Relaxed structures: amorphous Zr79Ba21 oxide

A learned potential made each cell by melting and quenching, and DFT then relaxed it at 0 K.

A cell of the glass, with its volume free (Ba7O63Zr28), relaxed in r2SCAN+rVV10:
98
Lattice="11.23 0 0 0 11.23 0 0 0 11.23" pbc="T T T"
O 4.518 4.408 0.137
O 2.314 1.014 0.157
O 10.795 2.945 0.214
O 9.435 0.149 0.264
O 0.562 7.2 0.31
O 3.13 6.98 0.354
Zr 3.843 10.967 0.424
Zr 2.987 2.904 0.688
Zr 0.27 0.851 0.822
Zr 6.124 3.162 0.809
O 8.657 8.137 0.755
O 8.251 2.734 0.915
Zr 4.949 6.203 1.033
O 9.407 5.646 1.081
O 1.934 4.575 1.243
Zr 1.839 8.523 1.31
O 0.632 10.136 1.255
O 6.966 10.462 1.399
O 6.738 5.141 1.468
O 6.206 7.835 1.615
O 3.843 9.196 1.578
Zr 8.284 0.857 1.96
O 1.535 2.06 2.22
Zr 7.987 6.753 2.244
O 4.295 2.995 2.305
O 4.515 0.137 2.352
O 10.347 1.108 2.523
O 6.605 1.983 2.496
Ba 10.526 3.911 2.639
O 4.349 6.149 2.907
Zr 5.542 9.537 2.907
O 1.445 7.804 3.084
O 7.35 8.63 3.585
Zr 4.932 1.537 3.704
Ba 2.522 4.531 3.739
O 9.347 6.941 3.731
Ba 10.321 9.667 3.692
O 8.319 0.247 3.896
O 1.637 10.454 3.892
Zr 1.342 1.171 4.076
O 6.991 5.876 4.216
O 4.396 8.573 4.339
O 5.709 10.812 4.612
O 3.153 1.838 4.723
O 0.566 3.136 4.728
O 8.988 3.464 4.744
Zr 4.825 6.471 4.822
Zr 2.123 8.621 4.863
Zr 7.057 3.976 5.123
O 6.308 2.068 5.186
Zr 8.007 7.569 5.18
O 4.935 4.533 5.402
O 11.137 0.736 5.542
O 2.882 6.66 5.477
Zr 7.473 0.274 5.676
Zr 10.347 2.482 5.99
O 0.486 8.547 5.959
O 8.338 9.558 6.031
O 6.094 7.589 6.068
O 3.057 9.886 6.224
Zr 4.94 9.45 6.29
O 8.514 1.634 6.865
O 8.969 7.087 6.908
O 7.446 4.355 6.998
Ba 3.303 2.973 7.162
Ba 0.392 6.297 7.227
O 6.054 10.915 7.226
O 0.296 3.307 7.471
Zr 9.17 8.883 7.883
O 4.58 8.524 8.052
Ba 1.34 10.392 8.121
O 5.487 2.457 8.173
O 9.93 10.698 8.178
Zr 7.405 2.828 8.345
Ba 6.586 6.356 8.41
O 3.42 0.697 8.467
Zr 5.279 0.572 8.942
O 10.668 8.059 8.995
O 2.487 6.637 9.071
O 9.39 2.815 9.21
O 7.369 0.97 9.403
O 7.891 8.806 9.399
Zr 0.333 3.062 9.491
Zr 9.345 0.69 9.589
O 0.199 1.044 9.799
O 8.634 5.932 9.809
Zr 3.742 8.097 9.764
O 11.093 5.127 9.939
O 2.208 3.648 9.972
O 7.058 3.798 10.127
O 5.261 10.152 10.36
O 5.548 7.39 10.516
O 2.587 9.546 10.525
Zr 1.742 5.652 10.744
Zr 9.926 7.158 10.68
Zr 9.005 4.184 10.864
O 4.885 1.618 11.125
Zr 6.876 8.99 11.179

A cell of the glass, with its volume free (Ba8O64Zr28), relaxed in r2SCAN+rVV10:
100
Lattice="11.3188 0 0 0 11.3188 0 0 0 11.3188" pbc="T T T"
Ba 4.297 4.042 0.018
O 10.944 8.292 0.017
Zr 1.734 1.122 0.273
O 9.879 4.21 0.258
Zr 1.628 8.616 0.404
Zr 7.809 3.815 0.499
O 5.637 7.406 0.461
Zr 4.717 10.893 0.501
Zr 10.541 6.195 0.872
O 8.427 6.261 1.337
O 3.642 9.169 1.279
Ba 10.088 10.462 1.325
O 2.084 3.354 1.444
O 6.397 11.022 1.397
O 6.306 4.553 1.476
O 8.729 2.324 1.673
Zr 10.773 2.837 1.675
O 1.339 6.896 1.678
O 3.183 0.306 1.849
O 7.883 8.767 1.838
O 0.901 1.321 2.224
O 3.911 5.665 2.162
O 11.251 4.75 2.261
Zr 4.745 7.519 2.295
O 1.154 9.457 2.396
O 4.603 2.611 2.612
Zr 1.924 5.155 2.584
O 10.313 7.462 2.779
Zr 2.749 2.005 3.122
Zr 7.05 10.201 3.152
Zr 5.331 4.349 3.299
Zr 8.308 7.086 3.27
Zr 3.018 9.972 3.255
O 6.182 6.609 3.394
O 5.108 9.396 3.508
O 8.926 11.141 3.46
Zr 8.221 1.804 3.616
O 2.997 7.902 3.636
O 10.289 2.443 3.672
O 7.245 3.622 3.831
Zr 0.782 7.862 3.751
O 6.597 0.68 4.017
O 3.014 3.972 3.984
O 3.287 0.406 4.448
O 1.237 5.852 4.428
O 7.808 8.683 4.438
O 8.72 5.821 4.907
O 1.41 2.162 4.955
O 1.565 9.774 4.965
O 5.397 4.477 5.347
O 10.985 7.802 5.453
O 8.636 2.332 5.649
Zr 10.67 2.428 5.585
Zr 1.724 0.265 5.824
Zr 7.476 4.219 5.822
Zr 2.162 4.291 5.783
Ba 5.769 7.862 5.891
Ba 5.426 0.765 6.098
Ba 9.442 9.769 6.114
O 0.138 4.128 6.329
Zr 10.342 6.068 6.333
O 11.126 0.695 6.541
O 3.244 5.664 6.663
O 3.242 2.993 7.02
O 7.051 9.957 7.125
O 6.477 3.05 7.224
O 6.543 5.726 7.16
Ba 2.11 8.124 7.21
O 9.023 4.672 7.317
O 2.864 0.108 7.388
Zr 4.778 4.549 7.542
O 9.254 7.27 7.667
O 0.343 6.29 7.884
O 4.462 8.495 7.932
O 11.31 9.173 8.405
Zr 7.907 5.968 8.63
O 5.505 0.626 8.726
Zr 3.472 1.557 8.75
O 8.128 0.742 8.956
Zr 6.917 10.333 9.023
Zr 6.785 2.258 9.148
O 4.753 3.101 9.081
Ba 10.693 0.108 9.2
O 4.584 5.738 9.192
Ba 11.19 3.913 9.323
Zr 10.746 7.505 9.282
O 6.796 7.572 9.362
O 1.694 1.979 9.56
O 7.646 4.236 9.734
Zr 4.655 7.719 9.683
O 2.661 7.97 10.171
O 9.082 6.667 10.281
O 5.367 9.727 10.321
O 8.362 9.567 10.363
O 0.353 5.993 10.528
O 3.726 1.065 10.779
O 6.615 2.34 11.121
O 1.262 10.587 11.126
O 11.058 1.705 11.287
Zr 7.643 7.874 11.299

A cell of the glass, with its volume free (Ba7O63Zr28), relaxed in r2SCAN+rVV10:
98
Lattice="11.1706 0 0 0 11.1706 0 0 0 11.1706" pbc="T T T"
Zr 2.164 0.545 0.103
O 4.658 3.634 0.098
Zr 5.619 1.615 0.218
Zr 2.796 4.809 0.223
O 0.821 10.042 0.247
O 1.315 6.22 0.311
Zr 2.208 8.214 0.303
O 6.837 6.056 0.441
Zr 7.841 7.936 0.593
O 1.899 2.676 0.696
O 6.575 11.143 0.696
O 10.053 0.97 1.214
O 7.012 2.836 1.203
O 10.555 4.271 1.161
Zr 5.012 9.91 1.238
O 4.052 0.908 1.39
Zr 10.8 6.235 1.469
O 9.074 9.447 1.624
O 3.723 8.382 1.881
Zr 11.082 2.494 1.989
O 0.752 8.196 1.959
Zr 10.928 10.219 2.042
O 1.408 0.531 2.139
O 8.888 6.791 2.148
O 3.103 4.621 2.279
O 6.696 8.491 2.362
Zr 3.269 2.48 2.481
Ba 7.727 0.757 3.033
Ba 7.768 4.704 3.175
O 1.441 2.709 3.341
O 5.074 10.283 3.276
O 0.411 5.937 3.378
O 4.82 3.28 3.618
Zr 4.859 8.134 3.589
Zr 8.526 8.329 3.558
O 10.157 3.235 3.704
O 5.726 6.322 3.675
O 10.646 0.201 3.858
Zr 4.13 5.191 4.009
Zr 1.294 7.941 4.042
O 10.463 8.895 3.993
O 3.135 6.995 4.12
O 3.354 1.314 4.192
O 2.054 9.802 4.318
Zr 1.396 0.571 4.538
Zr 0.751 4.268 4.522
O 7.934 9.856 4.751
O 8.507 6.905 4.932
O 5.84 1.264 5.14
O 2.68 4.272 5.216
Zr 4.51 10.819 5.216
O 8.729 1.188 5.482
O 7.998 3.948 5.493
O 4.768 8.823 5.455
O 0.636 2.285 5.654
Zr 4.236 2.708 5.729
Zr 9.713 10.461 5.747
O 0.782 7.193 5.813
O 5.177 4.624 5.897
O 10.667 4.728 6.029
Zr 9.697 2.871 6.171
Zr 10.017 6.73 6.33
O 2.921 0.394 6.37
O 0.349 11.043 6.535
Zr 7.08 1.024 6.847
O 9.682 8.688 6.772
Ba 6.956 8.473 7.005
Zr 6.893 4.352 7.058
O 5.648 10.765 7.057
O 5.56 2.591 7.341
Zr 1.284 1.531 7.544
O 2.986 2.747 7.453
O 8.213 5.91 7.496
O 8.119 2.721 7.62
O 8.508 10.942 7.599
Ba 2.315 6.285 7.792
O 10.737 2.465 7.964
O 10.721 6.597 8.302
O 4.742 7.636 8.302
Ba 3.658 10.029 8.503
Zr 4.341 3.077 9.038
Ba 10.86 9.357 9.037
O 5.823 4.918 9.089
O 1.331 0.587 9.37
Zr 9.127 6.135 9.365
O 2.819 4.355 9.456
O 1.912 8.273 9.513
O 7.654 7.56 9.593
Ba 9.211 1.718 9.819
O 6.463 2.365 9.75
Zr 5.465 6.954 9.932
O 3.963 1.326 9.959
O 8.662 4.314 10.062
Zr 6.833 4.207 10.864
O 3.786 6.589 10.983
O 9.784 7.235 10.996
O 5.913 8.635 11.038
O 3.407 10.032 11.097

A cell of the glass, with its volume free (Ba8O64Zr28), relaxed in r2SCAN+rVV10:
100
Lattice="11.3086 0 0 0 11.3086 0 0 0 11.3086" pbc="T T T"
O 3.3 6.304 0.186
O 5.255 8.323 0.173
O 1.041 11.176 0.182
O 9.661 0.945 0.519
Zr 3.182 8.462 0.492
O 1.115 8.276 0.56
Zr 8.35 10.408 0.8
O 6.755 3.842 0.999
O 9.997 3.866 0.95
Zr 8.227 2.439 1.139
O 1.243 5.165 1.141
O 7.047 0.827 1.172
Ba 10.218 6.967 1.261
O 3.673 10.275 1.284
Zr 2.806 0.784 1.442
O 1.076 2.006 1.448
O 10.193 9.729 1.839
Zr 11.047 0.333 1.954
O 6.77 6.461 2.121
Zr 0.321 3.668 2.22
Zr 5.87 8.209 2.221
Zr 2.904 5.833 2.254
O 3.719 7.705 2.309
O 7.46 9.507 2.414
O 4.11 1.848 2.517
O 4.594 4.867 2.8
Zr 6.661 4.575 2.989
O 9.096 0.301 3.109
O 8.282 3.1 3.099
O 1.545 11.295 3.1
O 2.161 4.029 3.264
O 11.012 1.92 3.442
Ba 6.048 0.205 3.62
O 10.979 4.987 3.706
O 9.559 7.496 3.8
O 1.965 6.62 3.897
Zr 9.274 9.507 3.857
Zr 3.959 3.217 4.046
O 5.33 8.844 4.007
O 5.875 3.245 4.425
Zr 9.215 1.909 4.516
Ba 2.736 9.034 4.455
O 7.579 5.44 4.625
Zr 1.177 1.09 4.828
O 10.871 10.215 4.881
O 3.216 1.56 5.016
Zr 1.413 5.066 5.044
Zr 9.499 5.792 4.969
O 7.888 9.752 5.277
O 1.008 3.074 5.415
O 7.687 1.168 5.504
O 9.522 3.573 5.693
O 3.309 4.597 5.727
Ba 6.347 7.509 6.106
O 10.738 1.189 6.155
O 1.839 11.132 6.272
O 0.077 5.365 6.547
O 9.117 6.819 6.615
O 0.94 8.523 6.694
O 5.345 11.154 6.705
Ba 7.178 3.533 6.898
Zr 11.286 10.305 6.92
Zr 7.426 10.932 6.877
Zr 3.703 0.989 6.974
Zr 11.114 3.025 7.073
O 3.915 8.244 7.077
O 4.725 2.652 7.526
O 1.822 2.422 7.826
Zr 3.853 4.479 7.79
O 5.527 5.413 7.893
O 9.367 10.57 7.852
Zr 2.308 7.895 7.981
O 7.11 9.128 8.027
O 7.561 1.226 8.216
Zr 10.208 6.293 8.248
O 9.802 4.22 8.316
O 2.281 5.913 8.442
O 3.369 0.378 8.802
O 0.802 10.826 8.771
O 10.743 1.883 9
O 10.775 8.21 8.998
O 8.527 6.732 9.246
Ba 5.081 9.889 9.328
Zr 8.655 8.826 9.368
Zr 9.025 0.755 9.493
Zr 1.671 1.329 9.57
O 3.706 4.149 9.812
O 2.579 8.833 9.757
O 11.21 5.571 10.058
Zr 10.379 3.645 10.21
O 7.519 10.768 10.22
Ba 5.46 2.18 10.305
O 8.454 2.674 10.337
O 1.066 3.264 10.369
Zr 1.995 5.104 10.418
Zr 0.493 9.556 10.394
O 9.893 10.23 10.425
Ba 6.248 6.039 10.638
O 3.162 1.566 10.987
O 8.217 8.443 11.299

A cell of the glass, with its volume free (Ba7O63Zr28), relaxed in r2SCAN+rVV10:
98
Lattice="11.1109 0 0 0 11.1109 0 0 0 11.1109" pbc="T T T"
O 6.689 0.072 0.088
O 4.623 1.916 0.342
O 8.962 2.341 0.309
Ba 3.53 7.734 0.314
O 9.213 10.11 0.361
O 7.931 4.939 0.464
Zr 6.77 6.526 0.541
Zr 6.979 1.987 0.635
Zr 2.852 0.412 0.76
O 6.331 8.605 0.821
Ba 10.43 8.073 1.21
O 1.298 10.353 1.196
O 2.571 4.979 1.316
Zr 4.193 3.674 1.42
O 0.072 5.547 1.512
O 5.072 5.703 1.547
O 2.515 2.259 1.68
Zr 5.733 10.314 1.753
O 6.307 3.367 2.031
O 1.846 7.771 2.267
O 3.829 10.627 2.401
O 6.728 0.883 2.47
O 7.173 6.719 2.753
Zr 1.585 5.806 2.95
Ba 9.124 4.625 3.09
Zr 1.997 9.654 3.096
Ba 9.784 0.222 3.185
O 4.217 3.236 3.493
O 1.553 0.502 3.64
Zr 5.469 5.743 3.574
O 6.331 9.547 3.621
Zr 2.214 2.374 3.75
O 1.06 3.975 3.748
Zr 6.341 2.353 3.876
O 3.46 5.919 3.997
O 9.466 7.034 4.145
O 0.337 9.317 4.159
O 8.297 2.145 4.257
Zr 7.594 7.971 4.52
O 6.637 4.443 4.609
O 3.36 9.13 4.56
O 1.141 6.554 4.831
O 5.471 7.319 4.809
O 5.26 0.939 4.934
O 9.023 9.405 5.108
O 10.952 1.936 5.181
Zr 5.088 9.927 5.34
Zr 10.767 7.898 5.493
Zr 3.192 7.284 5.586
O 2.695 2.248 5.747
O 9.154 4.131 6.043
Zr 9.275 2.069 6.145
O 7.703 6.827 6.276
O 6.755 9.258 6.3
Ba 1.279 11.023 6.261
Ba 0.897 4.282 6.453
O 1.629 8.396 6.47
O 7.675 0.711 6.567
Zr 4.444 1.892 6.619
Zr 7.357 4.801 6.644
O 6.301 2.919 6.845
O 4.418 8.438 6.936
O 3.925 10.997 6.855
Zr 8.7 10.043 7.103
O 10.148 0.402 7.246
O 5.523 5.758 7.301
O 2.771 6.175 7.285
O 10.912 6.403 7.34
O 10.335 8.772 7.394
Zr 6.185 7.731 7.697
O 3.671 3.493 7.924
O 8.883 2.6 8.315
Zr 1.401 7.545 8.314
Zr 7.101 1.514 8.391
O 8.063 8.44 8.461
O 4.983 1.235 8.623
O 8.079 5.395 8.558
Zr 4.131 5.41 8.739
Zr 9.525 6.973 8.75
Zr 4.063 10.264 8.933
O 8.152 10.984 8.999
O 2.588 8.95 9.141
O 5.796 9.334 9.066
Zr 3.529 2.484 9.671
O 2.285 6.118 9.742
O 2.558 0.639 9.786
O 10.425 4.986 9.842
O 5.477 6.654 9.788
O 11.095 7.644 9.823
O 6.808 2.89 9.908
Ba 10.571 0.65 9.966
Zr 8.693 3.959 9.97
O 1.582 3.149 10.108
O 4.2 4.238 10.432
Zr 7.655 9.469 10.39
O 8.382 7.471 10.731
Zr 1.087 4.906 10.879
O 4.238 10.229 11.073

A cell of the glass, with its volume free (Ba8O64Zr28), relaxed in r2SCAN+rVV10:
100
Lattice="11.2741 0 0 0 11.2741 0 0 0 11.2741" pbc="T T T"
Zr 7.31 5.022 0.145
O 5.22 5.447 0.201
Zr 10.866 9.352 0.194
O 4.111 8.117 0.409
O 4.953 0.07 0.823
O 3.814 3.17 0.807
O 6.816 9.73 0.88
Ba 10.159 1.669 0.981
Zr 7.912 7.971 1.199
O 2.194 5.871 1.279
Zr 5.559 2.029 1.539
O 8.52 6.039 1.468
Zr 2.131 7.854 1.516
Zr 1.839 3.782 1.575
O 0.048 7.832 1.614
O 0.292 10.694 1.576
O 7.37 0.986 1.727
O 2.933 10.006 1.668
O 6.607 3.795 1.751
Zr 4.934 9.397 1.821
O 9.246 9.386 1.899
O 1.833 1.804 2.478
O 6.339 7.775 2.521
Ba 4.773 5.509 2.727
O 0.148 4.245 2.783
Zr 1.738 11.001 2.889
O 3.697 7.913 3.044
Zr 7.87 10.834 2.998
O 9.678 0.286 3.412
O 4.52 1.83 3.356
Zr 10.52 8.561 3.471
O 1.304 8.953 3.518
O 2.694 4.284 3.584
O 5.815 10.085 3.605
Ba 8.69 4.695 3.77
O 10.577 6.737 4.022
O 8.386 8.809 4.277
Zr 2.475 2.476 4.399
O 3.207 10.558 4.477
O 7.171 0.638 4.648
Zr 0.722 5.167 4.598
O 1.085 0.774 4.72
Zr 6.415 8.056 4.663
Zr 5.089 0.47 4.777
O 6.626 6.12 4.809
Zr 2.866 8.368 4.921
Zr 10.373 0.666 5.272
O 9.331 2.351 5.26
O 10.622 9.728 5.277
O 1.985 6.601 5.365
O 1.337 3.481 5.675
O 10.379 4.919 5.82
O 4.686 8.08 5.824
O 3.417 1.505 5.909
O 5.737 2.244 6.05
Zr 7.7 1.849 6.359
Zr 9.029 9.126 6.391
O 7.031 9.032 6.468
Zr 2.062 11.171 6.465
O 2.085 9.213 6.643
O 4.89 10.828 6.612
O 8.882 0.049 6.674
Ba 5.569 5.071 7.026
O 0.178 0.459 7.2
O 9.007 7.159 7.206
O 7.964 3.763 7.366
Zr 9.55 5.207 7.599
Zr 4.686 1.327 7.783
Zr 5.444 9.287 7.877
O 2.706 0.636 8.188
O 6.83 1.364 8.204
Ba 1.743 7.198 8.225
Ba 1.128 2.915 8.361
O 6.176 7.236 8.4
O 9.46 9.398 8.387
O 3.966 3.045 8.542
O 9.725 2.219 8.591
O 11.266 5.257 8.572
Zr 9.897 0.157 8.687
O 3.918 8.499 8.94
Zr 8.14 7.754 9.126
O 5.002 11.075 9.202
O 3.767 5.605 9.315
Zr 7.877 2.689 9.42
O 6.902 9.499 9.375
O 8.673 5.797 9.507
O 6.453 4.273 9.573
Zr 4.913 7.072 10.11
O 8.429 0.64 10.223
O 11.146 10.972 10.176
Zr 4.561 3.872 10.285
Ba 2.76 10.641 10.39
Zr 6.523 11.174 10.596
O 5.991 2.066 10.712
O 9.321 8.185 10.82
O 1.315 8.455 10.844
O 6.914 7.161 10.885
O 8.683 3.536 11.092
O 0.826 3.338 11.245
Ba 10.763 5.652 11.204
